Relaxed crystal structures

Cu5Te4 (P4mm), relaxed in r2SCAN:
{"group": "P4mm", "cell": {"a": 5.609, "c": 6.084}, "sites": [["Cu", "4d", 0.2547, 0.2547, 0], ["Cu", "1a", 0, 0, 0.2797], ["Te", "2c", 0.5, 0, 0.2844], ["Te", "1a", 0, 0, 0.7257], ["Te", "1b", 0.5, 0.5, 0.7236]]}

Cu5Te4 (Pmm2), relaxed in r2SCAN:
{"group": "Pmm2", "cell": {"a": 3.941, "b": 7.801, "c": 6.261}, "sites": [["Cu", "1a", 0, 0, 0], ["Cu", "1b", 0, 0.5, 0.0043], ["Cu", "1c", 0.5, 0, 0.2887], ["Cu", "2h", 0.5, 0.2465, 0.0051], ["Te", "1c", 0.5, 0, 0.7269], ["Te", "1d", 0.5, 0.5, 0.74], ["Te", "2g", 0, 0.2553, 0.287]]}

Ag5Te4 (Pmm2), relaxed in r2SCAN:
{"group": "Pmm2", "cell": {"a": 4.275, "b": 8.263, "c": 6.737}, "sites": [["Ag", "1a", 0, 0, 0], ["Ag", "1b", 0, 0.5, -0.0071], ["Ag", "1c", 0.5, 0, 0.3118], ["Ag", "2h", 0.5, 0.2566, 0.0091], ["Te", "1c", 0.5, 0, 0.7304], ["Te", "1d", 0.5, 0.5, 0.7197], ["Te", "2g", 0, 0.2583, 0.3014]]}

Sb5Te4 (P-3m1), relaxed in r2SCAN:
{"group": "P-3m1", "cell": {"a": 4.444, "c": 16.995}, "sites": [["Sb", "1a", 0, 0, 0], ["Te", "2d", "1/3", "2/3", 0.1038], ["Sb", "2d", "1/3", "2/3", 0.7813], ["Te", "2c", 0, 0, 0.3123], ["Sb", "2d", "1/3", "2/3", 0.4569]]}

PbSb4Te4 (P-3m1), relaxed in r2SCAN:
{"group": "P-3m1", "cell": {"a": 4.376, "c": 18.205}, "sites": [["Pb", "1a", 0, 0, 0], ["Te", "2d", "1/3", "2/3", 0.1103], ["Sb", "2d", "1/3", "2/3", 0.7822], ["Te", "2c", 0, 0, 0.3081], ["Sb", "2d", "1/3", "2/3", 0.4588]]}

Cu5Te4 (P-3m1), relaxed in r2SCAN:
{"group": "P-3m1", "cell": {"a": 4.215, "c": 13.046}, "sites": [["Cu", "1a", 0, 0, 0], ["Cu", "2d", "1/3", "2/3", 0.9342], ["Cu", "2d", "1/3", "2/3", 0.3429], ["Te", "2d", "1/3", "2/3", 0.1434], ["Te", "2c", 0, 0, 0.3922]]}

Cu5Te4 (Amm2), relaxed in r2SCAN:
{"group": "Amm2", "cell": {"a": 3.945, "b": 7.836, "c": 12.374}, "sites": [["Cu", "2a", 0, 0, 0], ["Cu", "2a", 0, 0, 0.5035], ["Cu", "2b", 0.5, 0, 0.149], ["Cu", "4e", 0.5, 0.2403, 0.0027], ["Te", "2b", 0.5, 0, 0.3711], ["Te", "2b", 0.5, 0, 0.8614], ["Te", "4d", 0, 0.2544, 0.145]]}

Cu5Te4 (Pmm2), relaxed in PBEsol:
{"group": "Pmm2", "cell": {"a": 3.888, "b": 7.673, "c": 6.088}, "sites": [["Cu", "1a", 0, 0, 0.0032], ["Cu", "1b", 0, 0.5, 0], ["Cu", "1c", 0.5, 0, 0.2893], ["Cu", "2h", 0.5, 0.2508, 0.0062], ["Te", "1c", 0.5, 0, 0.7236], ["Te", "1d", 0.5, 0.5, 0.7244], ["Te", "2g", 0, 0.2589, 0.298]]}

Cu5Te4 (P4mm), relaxed in r2SCAN:
{"group": "P4mm", "cell": {"a": 3.969, "c": 12.293}, "sites": [["Cu", "2c", 0.5, 0, 0], ["Cu", "2c", 0.5, 0, 0.495], ["Cu", "1a", 0, 0, 0.1403], ["Te", "1b", 0.5, 0.5, 0.1484], ["Te", "1a", 0, 0, 0.3601], ["Te", "1b", 0.5, 0.5, 0.6295], ["Te", "1a", 0, 0, 0.8634]]}
